Relaxed point defects in La2O3 (P-3m1)

Each is one defect in a periodic cell, named by the atoms that it adds and removes. Nearby atoms may have rearranged, and its site needn't be the most stable one. Unless it was free, the lattice is the bulk crystal's, which may come from another functional.

One interstitial Mn atom (La24MnO36, charge +3, atomic moments summing to 3.8 μB), loosely relaxed in r2SCAN:
61
Lattice="7.8706 0 -6.1264 -3.9353 6.8161 -6.1264 3.9353 6.8161 6.1264" pbc="T T T"
O 2.044 5.674 -8.376
O 4.007 9.077 -8.268
O 6.185 5.776 -7.882
La 4.08 4.639 -7.752
La 1.932 7.971 -7.713
La 5.753 8.004 -7.229
O 0.075 6.962 -6.393
O 3.901 6.783 -6.17
O 5.987 10.236 -6.203
O 7.797 0.169 -6.092
O 5.913 3.332 -6.097
O 1.872 3.529 -6.049
O 8.061 6.891 -5.798
La -2.191 5.601 -5.311
La 2.056 5.714 -4.82
La 0.038 9.071 -4.83
La 3.944 2.319 -4.688
La 5.909 12.533 -4.669
La 5.939 5.682 -4.57
La 3.912 9.139 -4.56
La 7.95 9.061 -4.561
La 7.969 2.117 -4.493
O -0.256 5.002 -4.134
O 2.014 7.999 -4.087
O 5.917 1.158 -3.977
O 7.92 4.463 -4.045
O -1.767 7.499 -3.96
O 5.88 7.977 -4.017
O 3.904 11.422 -3.989
O 7.971 11.443 -4.02
O 3.9 4.631 -3.933
Mn -0.327 6.595 -3.054
O 3.932 2.329 -2.31
O 1.343 5.892 -2.338
O -0.086 8.514 -2.313
O 0.052 2.462 -2.192
O 5.941 5.711 -2.212
O 3.993 9.133 -2.179
O 9.886 5.673 -2.144
O 7.871 9.143 -2.131
O 1.872 12.447 -2.021
La 2.002 1.199 -1.66
La -0.095 11.122 -1.663
La 4.032 11.415 -1.595
La 3.963 4.569 -1.543
La 7.875 4.58 -1.525
La 5.944 7.968 -1.51
La 9.89 7.994 -1.471
La 2.081 7.968 -1.429
La 0.042 4.394 -0.963
O 5.776 3.526 -0.12
O 3.813 6.662 -0.137
O 1.86 10.073 -0.077
O 2.077 3.281 -0.048
O 7.859 6.816 -0.032
La 5.874 5.696 1.49
La 2.009 5.789 1.583
La 3.942 9.333 1.582
O 5.825 7.976 2.065
O 3.957 4.419 2.182
O 2.108 8.033 2.261

One interstitial Mn atom (La24MnO36, charge +1, atomic moments summing to 3.9 μB), loosely relaxed in r2SCAN:
61
Lattice="7.8706 0 -6.1264 -3.9353 6.8161 -6.1264 3.9353 6.8161 6.1264" pbc="T T T"
Mn 3.934 6.813 -9.206
O 2.027 5.734 -8.322
O 5.834 5.757 -8.317
O 3.938 8.885 -8.289
La 3.941 4.497 -7.507
La 1.83 7.991 -7.515
La 6.04 7.99 -7.512
O 5.904 3.408 -6.143
O 0 6.815 -6.143
O 5.904 10.222 -6.143
O 3.944 6.78 -5.968
La 7.867 2.316 -4.779
La -1.83 5.637 -4.771
La 5.768 12.455 -4.778
La 3.972 2.225 -4.61
La 2.024 5.68 -4.611
La 5.89 5.695 -4.602
La 3.927 9.027 -4.615
La -0.061 9.088 -4.591
La 7.902 9.189 -4.589
O 5.973 1.056 -3.973
O 0.031 4.548 -3.969
O 7.86 4.51 -3.951
O -2.026 7.895 -3.968
O 1.933 7.961 -3.961
O 5.952 7.977 -3.978
O 3.913 11.323 -3.992
O 7.869 11.561 -3.999
O 3.955 4.507 -3.947
O -0.022 2.308 -2.217
O 3.909 2.264 -2.195
O 9.793 5.65 -2.184
O 1.975 5.69 -2.18
O 5.915 5.669 -2.166
O 0.022 9.122 -2.172
O 3.951 9.075 -2.185
O 7.883 9.12 -2.209
O 2.006 12.488 -2.202
La 1.914 1.139 -1.557
La 7.842 4.439 -1.573
La -0.037 4.589 -1.55
La 9.853 7.934 -1.561
La 3.999 11.358 -1.572
La 3.926 4.54 -1.503
La 1.99 7.949 -1.51
La 5.921 7.946 -1.522
La 0.012 11.418 -1.546
O 5.875 3.363 -0.067
O 0.008 6.809 -0.061
O 1.952 3.423 0
O 3.936 6.814 -0.018
O 7.862 6.818 0.023
O 5.92 10.205 -0.038
O 1.998 10.266 0.031
La 1.947 5.681 1.485
La 5.883 5.682 1.472
La 3.945 9.086 1.464
O 3.922 4.555 2.148
O 5.897 7.942 2.141
O 1.956 7.956 2.13
O 3.93 6.851 5.93

One interstitial Mn atom (La24MnO36, charge -1, atomic moments summing to 2.2 μB), loosely relaxed in r2SCAN:
61
Lattice="7.8706 0 -6.1264 -3.9353 6.8161 -6.1264 3.9353 6.8161 6.1264" pbc="T T T"
O 1.991 5.636 -8.302
O 3.955 9.023 -8.279
O 5.897 5.593 -8.246
La 5.983 7.91 -7.755
La 3.919 4.505 -7.613
La 1.968 7.86 -7.546
O 0.06 6.393 -6.25
O 5.864 3.31 -6.081
O 3.939 6.731 -6.134
O 5.871 10.257 -6.079
O 7.763 13.584 -6.101
La 5.872 5.68 -4.663
Mn -0.019 7.525 -4.655
La 3.933 9.069 -4.681
La 7.845 9.094 -4.661
La 0.003 9.701 -4.721
La 3.976 2.242 -4.556
La 7.851 2.221 -4.597
La -1.914 5.479 -4.574
La 1.945 5.517 -4.603
La 5.912 12.471 -4.601
O -1.941 7.882 -4.072
O 1.902 7.907 -4.102
O 7.822 4.499 -3.974
O 5.892 7.941 -4.017
O 3.946 11.335 -3.954
O 5.908 1.111 -3.865
O 0.028 4.289 -3.884
O 3.981 4.509 -3.922
O 7.855 11.318 -3.931
O 3.888 9.005 -2.288
O 2.003 5.659 -2.166
O 5.936 5.708 -2.232
O 7.846 9.073 -2.194
O -0.029 9.277 -2.167
O 9.715 5.707 -2.137
O 1.995 12.514 -2.111
O 0.036 2.181 -2.042
O 3.98 2.291 -2.027
La 1.88 7.968 -1.651
La 0.043 4.496 -1.508
La 7.839 4.495 -1.506
La 3.983 4.629 -1.527
La 5.875 7.957 -1.537
La 9.808 7.966 -1.474
La 3.926 11.276 -1.534
La -0.04 11.499 -1.464
La 2.029 1.116 -1.372
O 4.042 6.893 -0.065
O 1.926 3.588 0.031
O 5.975 3.604 0.008
O 0.014 6.874 -0.039
O 5.893 10.124 -0.008
O 1.985 10.176 0.022
O 7.842 6.886 0.1
La 1.832 5.77 1.518
La 6.009 5.792 1.545
La 3.955 8.944 1.528
O 1.934 7.98 2.204
O 3.899 5.002 2.266
O 5.969 7.99 2.311

One interstitial Mn atom (La24MnO36, charge -3, atomic moments summing to 3.1 μB), relaxed in r2SCAN:
61
Lattice="7.8706 0 -6.1264 -3.9353 6.8161 -6.1264 3.9353 6.8161 6.1264" pbc="T T T"
O 2.084 5.672 -8.402
O 3.95 9.067 -8.372
O 5.826 5.724 -8.228
La 3.907 4.44 -7.651
La 1.94 7.929 -7.748
La 5.927 7.98 -7.702
O 0.505 6.55 -6.369
O 5.791 10.142 -6.216
O 5.866 3.407 -6.143
O 3.975 6.849 -6.075
O 7.819 6.829 -6.12
Mn -0.821 7.277 -5.342
La 7.884 2.265 -4.709
La 5.846 5.667 -4.658
La 4.004 9.05 -4.659
La 3.904 2.262 -4.609
La 1.961 5.722 -4.593
La 7.855 9.009 -4.592
La 5.791 12.572 -4.644
La -2.087 5.282 -4.468
La 0.247 9.372 -4.505
O 5.947 1.233 -4.027
O 7.788 4.507 -3.974
O 3.918 4.556 -3.951
O -1.968 8.005 -4.03
O 3.906 11.267 -3.994
O 7.632 11.251 -4.027
O 0.102 4.449 -3.944
O 5.888 7.896 -3.926
O 2.073 8.023 -3.909
O 3.933 2.376 -2.209
O 9.718 5.646 -2.167
O 1.929 5.729 -2.165
O 5.86 5.661 -2.175
O 7.774 8.983 -2.16
O 1.911 12.436 -2.161
O 0.031 2.2 -2.107
O 3.949 9.098 -2.148
O 0.028 9.2 -2.106
La 2.004 1.124 -1.562
La 3.99 11.404 -1.582
La -0.045 4.512 -1.545
La 7.805 4.497 -1.528
La 3.879 4.586 -1.502
La 5.847 7.928 -1.462
La 1.984 7.976 -1.5
La 9.804 7.969 -1.532
La -0.084 11.473 -1.437
O 3.865 6.847 -0.085
O 11.513 6.761 -0.05
O 5.963 10.242 -0.083
O 5.899 3.462 0.014
O 1.866 3.644 -0.034
O 7.791 6.805 0.008
O 1.945 10.139 0.082
La 1.871 5.644 1.48
La 3.828 9.068 1.537
La 5.979 5.757 1.56
O 5.811 8.019 2.09
O 3.892 4.752 2.227
O 1.929 7.841 2.172

One interstitial Mn atom (La24MnO36, charge +5, atomic moments summing to 3.8 μB), loosely relaxed in r2SCAN:
61
Lattice="7.8706 0 -6.1264 -3.9353 6.8161 -6.1264 3.9353 6.8161 6.1264" pbc="T T T"
Mn 3.94 6.811 -9.194
O 2.479 5.965 -8.227
O 5.401 5.959 -8.236
O 3.958 8.5 -8.222
La 3.931 4.401 -7.175
La 1.844 8.039 -7.226
La 6.044 8.01 -7.186
O 1.892 3.506 -6.189
O 7.828 6.699 -6.183
O 2.081 10.22 -6.191
O 5.912 3.409 -6.13
O 0.011 6.817 -6.127
O 5.908 10.228 -6.127
O 3.953 6.812 -5.734
La 5.765 12.447 -5.066
La 7.876 2.424 -5.049
La -1.833 5.592 -5.049
La 4.072 2.145 -4.497
La 1.989 5.672 -4.496
La 5.911 5.706 -4.482
La -0.175 9.033 -4.5
La 3.91 9.077 -4.498
La 7.91 9.287 -4.498
O 7.861 11.947 -4.054
O 6.387 0.865 -4.019
O 3.95 4.443 -3.952
O -2.465 7.657 -4.043
O 4.039 11.421 -3.953
O 7.869 4.427 -3.932
O -0.094 4.608 -3.945
O 1.874 7.991 -3.941
O 5.99 8.021 -3.946
O 4.026 2.215 -2.183
O -0.016 2.369 -2.196
O 9.761 5.62 -2.181
O -0.102 9.032 -2.18
O 7.87 9.217 -2.179
O 2.063 12.464 -2.181
O 1.943 5.653 -2.118
O 5.942 5.669 -2.109
O 3.925 9.131 -2.121
La 1.943 1.153 -1.635
La 7.83 4.37 -1.616
La -0.135 4.667 -1.625
La 9.833 7.937 -1.643
La 0.025 11.372 -1.633
La 4.118 11.416 -1.633
La 3.934 4.532 -1.472
La 1.962 7.96 -1.472
La 5.913 7.958 -1.471
O 3.934 6.818 0.004
O 7.906 6.921 0.045
O 2.031 3.316 0.051
O 1.86 10.224 0.053
La 1.954 5.676 1.471
La 5.912 5.678 1.468
La 3.935 9.103 1.464
O 3.948 4.501 2.114
O 1.918 7.966 2.107
O 5.931 7.983 2.113
O 3.915 6.832 5.731

One interstitial Mn atom (La24MnO36, charge -2, atomic moments summing to 1.3 μB), loosely relaxed in r2SCAN:
61
Lattice="7.8706 0 -6.1264 -3.9353 6.8161 -6.1264 3.9353 6.8161 6.1264" pbc="T T T"
O 5.893 5.523 -8.272
O 1.991 5.627 -8.31
O 3.964 9.001 -8.268
La 6.04 7.845 -7.841
La 3.909 4.491 -7.649
La 1.955 7.847 -7.509
O 0.125 6.348 -6.219
O 3.963 6.654 -6.169
O 5.834 3.289 -6.081
O 5.746 10.372 -6.008
La 5.858 5.674 -4.689
La 3.956 9.105 -4.705
La 7.853 9.11 -4.745
La 7.815 2.199 -4.598
La -1.836 5.448 -4.587
La 1.965 5.517 -4.615
Mn -0.024 7.538 -4.635
La 5.878 12.475 -4.596
La 3.97 2.235 -4.55
La -0.01 9.653 -4.545
O -1.975 7.854 -4.164
O 1.941 7.89 -4.209
O 5.911 7.951 -4.08
O 7.816 4.483 -3.995
O 7.86 11.321 -4.004
O 0.094 4.278 -3.87
O 3.997 4.49 -3.914
O 3.901 11.355 -3.917
O 5.893 1.113 -3.835
O 5.941 5.713 -2.258
O 3.876 8.983 -2.317
O 7.83 9.074 -2.26
O 2.067 5.647 -2.162
O 9.669 5.737 -2.154
O 3.993 2.276 -2.055
O 0.036 2.191 -2.032
O 1.986 12.555 -2.037
La 1.81 7.936 -1.754
O -0.055 9.389 -1.841
La 5.867 7.955 -1.57
La 0.081 4.523 -1.522
La 7.825 4.486 -1.517
La 4.018 4.591 -1.489
La 9.794 8 -1.492
La 3.92 11.261 -1.52
La -0.073 11.616 -1.427
La 2.047 1.17 -1.335
O 0.018 6.787 -0.062
O 1.982 3.595 0.035
O 5.949 3.632 0.021
O 11.601 6.833 0.011
O 4.11 6.866 -0.033
O 5.897 10.098 -0.038
O 7.817 6.9 0.095
O 2.119 10.193 0.097
La 1.829 5.754 1.502
La 3.948 8.946 1.502
La 5.976 5.81 1.561
O 1.916 7.978 2.165
O 3.888 5.033 2.315
O 5.963 8 2.335

One interstitial Mn atom (La24MnO36, charge +4, atomic moments summing to 2.9 μB), loosely relaxed in r2SCAN:
61
Lattice="7.8706 0 -6.1264 -3.9353 6.8161 -6.1264 3.9353 6.8161 6.1264" pbc="T T T"
O 2.056 5.671 -8.396
O 4.053 9.042 -8.232
O 6.33 5.871 -8.098
La 4.11 4.636 -7.785
La 1.925 7.965 -7.739
La 5.785 8.044 -7.105
O 0.078 6.937 -6.474
O 5.826 3.513 -6.196
O 3.992 6.676 -6.188
O 5.992 10.273 -6.204
O 7.82 0.165 -6.106
O 1.855 3.521 -6.05
O 7.994 6.863 -5.758
La -2.176 5.588 -5.338
La 2.094 5.678 -4.874
La 0.047 9.101 -4.88
La 3.935 2.324 -4.688
La 5.909 12.538 -4.681
La 5.934 5.671 -4.518
La 3.851 9.125 -4.538
La 7.932 9.072 -4.526
La 8.049 2.085 -4.449
O -0.213 5.077 -4.144
O 1.915 7.912 -4.086
O 5.944 1.198 -4.012
O 7.926 4.419 -4.03
O -1.675 7.502 -4.042
O 5.836 7.997 -4.028
O 3.903 11.404 -4.006
O 7.992 11.453 -4.036
O 3.881 4.63 -3.886
Mn -0.309 6.599 -3.047
O 3.934 2.324 -2.311
O 1.277 5.897 -2.293
O -0.116 8.417 -2.282
O 0.039 2.48 -2.183
O 5.944 5.71 -2.163
O 3.945 9.121 -2.193
O 9.877 5.694 -2.128
O 7.847 9.144 -2.127
O 1.869 12.444 -2.058
La 1.997 1.192 -1.657
La -0.093 11.157 -1.666
La 4.03 11.428 -1.612
La 3.964 4.566 -1.526
La 7.884 4.563 -1.494
La 5.921 7.981 -1.499
La 9.879 8.015 -1.457
La 2.072 7.964 -1.376
La 0.067 4.371 -0.899
O 5.785 3.482 -0.103
O 3.777 6.661 -0.125
O 1.848 10.062 -0.062
O 2.068 3.267 -0.039
O 7.865 6.84 -0.005
La 5.871 5.698 1.481
La 1.996 5.793 1.608
La 3.937 9.326 1.595
O 5.817 7.981 2.064
O 3.942 4.415 2.186
O 2.093 8.039 2.274

One interstitial Mn atom (La48MnO72, atomic moments summing to 3 μB), relaxed in r2SCAN:
121
Lattice="-11.8059 -6.8161 0 0 -13.6322 0 -7.8706 0 12.2527" pbc="T T T"
O -9.833 -17.024 0.002
O -7.873 -13.631 0.01
O -3.947 -13.634 0.009
O -9.832 -10.236 0.002
O -1.983 -10.222 0.004
O -7.854 -6.806 -0.001
O -3.934 -6.818 0.027
O -1.969 -3.426 0.003
La -11.803 -18.097 1.422
La -9.773 -7.984 1.419
La -2.041 -1.183 1.426
La -9.838 -14.75 1.512
La -5.919 -14.774 1.511
La -7.857 -11.366 1.512
La -3.895 -11.387 1.523
La -11.803 -11.318 1.52
La -5.886 -7.958 1.513
La -1.974 -7.936 1.511
La -7.902 -4.56 1.52
La -3.947 -4.562 1.511
O -11.809 -15.879 2.178
O -7.879 -15.904 2.168
O -9.837 -12.487 2.169
O -5.896 -12.498 2.167
O -1.885 -12.549 2.175
O -7.852 -9.096 2.179
O -3.93 -9.099 2.17
O -11.809 -9.005 2.169
O -9.9 -5.71 2.17
O -5.91 -5.684 2.171
O -1.963 -5.673 2.17
O -3.962 -2.291 2.176
Mn -11.802 -6.813 3.062
O -11.803 -11.385 3.949
O -3.953 -11.354 3.948
O -11.801 -18.261 3.958
O -13.775 -14.777 3.957
O -9.843 -14.775 3.957
O -5.895 -14.765 3.955
O -7.875 -11.351 3.957
O -5.909 -7.951 3.96
O -13.714 -7.924 3.958
O -9.919 -7.9 3.953
O -7.843 -4.526 3.951
O -3.927 -4.545 3.959
La -11.809 -15.947 4.607
La -7.859 -15.887 4.616
La -13.773 -12.514 4.615
La -9.832 -12.512 4.615
La -5.919 -12.492 4.614
La -7.91 -9.063 4.604
La -3.947 -9.083 4.615
La -5.886 -5.676 4.618
La -3.904 -2.257 4.608
La -13.837 -19.283 4.708
La -11.808 -9.166 4.703
La -9.763 -5.633 4.702
O -13.779 -17.029 6.124
O -9.836 -17.022 6.123
O -11.807 -13.648 6.135
O -7.87 -13.632 6.1
O -13.777 -10.242 6.126
O -9.823 -10.228 6.123
O -5.917 -10.218 6.134
O -7.857 -6.816 6.117
O -3.934 -6.819 6.116
O -5.888 -3.398 6.135
O -3.952 -0.011 6.127
O -11.814 -6.823 6.259
La -15.762 -18.167 7.649
La -13.777 -14.778 7.632
La -9.85 -14.781 7.623
La -15.73 -11.36 7.631
La -7.876 -11.344 7.623
La -5.91 -7.948 7.628
La -7.849 -4.53 7.649
La -5.885 -1.14 7.624
La -11.804 -11.386 7.651
La -13.751 -7.948 7.652
La -9.858 -7.938 7.65
La -11.811 -4.567 7.651
O -15.751 -15.902 8.295
O -11.815 -15.918 8.297
O -13.77 -12.507 8.298
O -9.827 -12.509 8.29
O -5.919 -12.5 8.29
O -15.726 -9.092 8.298
O -11.8 -9.117 8.305
O -7.878 -9.073 8.295
O -13.798 -5.672 8.302
O -9.818 -5.663 8.3
O -5.896 -5.675 8.293
O -7.866 -2.257 8.291
O -15.756 -18.174 10.081
O -17.711 -14.76 10.081
O -13.78 -14.775 10.085
O -9.859 -14.786 10.078
O -15.731 -11.364 10.084
O -11.799 -11.377 10.085
O -7.875 -11.333 10.075
O -17.684 -7.962 10.077
O -13.757 -7.951 10.09
O -9.849 -7.94 10.089
O -11.81 -4.561 10.089
O -7.861 -4.531 10.082
La -17.73 -19.319 10.727
La -15.751 -15.907 10.748
La -11.827 -15.92 10.73
La -17.705 -12.488 10.747
La -9.819 -12.512 10.729
La -15.719 -9.099 10.73
La -7.871 -9.063 10.728
La -7.866 -2.25 10.728
La -13.766 -12.504 10.75
La -11.8 -9.106 10.757
La -13.791 -5.678 10.755
La -9.826 -5.668 10.755
O -7.864 -13.627 12.12
O -13.789 -17.051 12.244
O -13.759 -10.231 12.246
O -7.87 -6.801 12.244

One interstitial Mn atom (La48MnO72, charge +2, atomic moments summing to 4.7 μB), relaxed in r2SCAN:
121
Lattice="-11.8059 -6.8161 0 0 -13.6322 0 -7.8706 0 12.2527" pbc="T T T"
O -9.828 -17.043 0.028
O -5.932 -17.031 0.034
O -7.871 -13.603 0.006
O -3.935 -13.631 0.022
O -9.839 -10.213 0.027
O -5.879 -10.203 0.032
O -1.946 -10.237 0.006
O -11.797 -6.846 0.034
O -3.943 -6.824 0.028
O -1.991 -3.42 0.006
O -11.806 -13.633 0.057
La -9.957 -8.026 1.333
La -5.777 -8.02 1.324
La -7.876 -4.401 1.334
La -11.761 -18.21 1.522
La -9.847 -14.739 1.516
La -5.906 -14.741 1.517
La -11.828 -11.381 1.517
La -3.91 -11.37 1.516
La -7.864 -11.306 1.522
La -1.941 -7.96 1.517
La -3.988 -4.565 1.523
La -1.989 -1.152 1.516
O -7.865 -8.892 2.144
O -9.669 -5.783 2.146
O -6.078 -5.777 2.142
O -11.798 -15.927 2.17
O -7.877 -15.904 2.196
O -9.825 -12.476 2.17
O -5.906 -12.479 2.167
O -1.951 -12.501 2.168
O -11.801 -9.092 2.197
O -3.937 -9.081 2.198
O -1.993 -5.676 2.17
O -3.947 -2.283 2.168
Mn -7.861 -6.821 3.066
O -11.807 -18.181 3.931
O -7.866 -11.361 3.932
O -3.94 -4.539 3.931
O -13.792 -14.763 3.961
O -9.835 -14.786 3.96
O -5.917 -14.787 3.957
O -11.795 -11.348 3.96
O -3.944 -11.335 3.958
O -13.748 -7.955 3.958
O -9.661 -7.857 3.981
O -6.083 -7.843 3.984
O -7.872 -4.741 3.979
La -13.801 -19.303 4.611
La -7.877 -15.958 4.606
La -11.832 -15.894 4.612
La -13.753 -12.48 4.612
La -9.837 -12.524 4.61
La -5.894 -12.524 4.611
La -11.753 -9.066 4.606
La -3.982 -9.052 4.606
La -3.913 -2.25 4.611
La -7.868 -9.235 4.799
La -9.961 -5.613 4.794
La -5.782 -5.6 4.801
O -13.797 -17.026 6.123
O -7.871 -13.66 6.122
O -11.807 -13.632 6.104
O -3.935 -13.631 6.071
O -13.75 -10.211 6.122
O -9.809 -10.233 6.094
O -5.914 -10.219 6.098
O -11.795 -6.808 6.1
O -3.944 -6.787 6.094
O -9.859 -3.431 6.095
O -5.901 -3.417 6.099
O -7.876 -6.808 6.298
La -15.745 -18.153 7.614
La -13.774 -14.759 7.623
La -9.846 -14.774 7.624
La -11.798 -11.364 7.622
La -13.752 -7.961 7.614
La -5.923 -1.15 7.614
La -7.871 -11.41 7.684
La -15.696 -11.334 7.684
La -9.801 -7.933 7.666
La -5.935 -7.926 7.667
La -7.876 -4.583 7.668
La -11.849 -4.519 7.684
O -15.752 -15.876 8.278
O -11.815 -15.896 8.299
O -13.761 -12.493 8.298
O -9.841 -12.508 8.298
O -5.883 -12.513 8.283
O -15.737 -9.06 8.282
O -11.776 -9.093 8.277
O -7.866 -9.132 8.306
O -13.799 -5.689 8.283
O -9.879 -5.66 8.313
O -5.865 -5.653 8.308
O -7.891 -2.294 8.279
O -15.746 -18.132 10.074
O -13.771 -14.757 10.083
O -9.85 -14.772 10.083
O -17.73 -14.749 10.098
O -11.796 -11.369 10.081
O -7.861 -11.388 10.104
O -15.72 -11.336 10.102
O -17.745 -7.978 10.072
O -13.732 -7.97 10.073
O -9.812 -7.942 10.097
O -7.874 -4.57 10.099
O -11.836 -4.538 10.105
La -17.678 -19.336 10.715
La -15.742 -15.853 10.699
La -11.761 -9.113 10.696
La -15.737 -9.047 10.714
La -13.811 -5.694 10.715
La -7.914 -2.296 10.699
La -11.814 -15.9 10.759
La -17.689 -12.48 10.767
La -13.764 -12.491 10.758
La -9.838 -12.506 10.759
La -7.867 -9.11 10.767
La -9.859 -5.671 10.769
O -15.741 -6.82 12.086
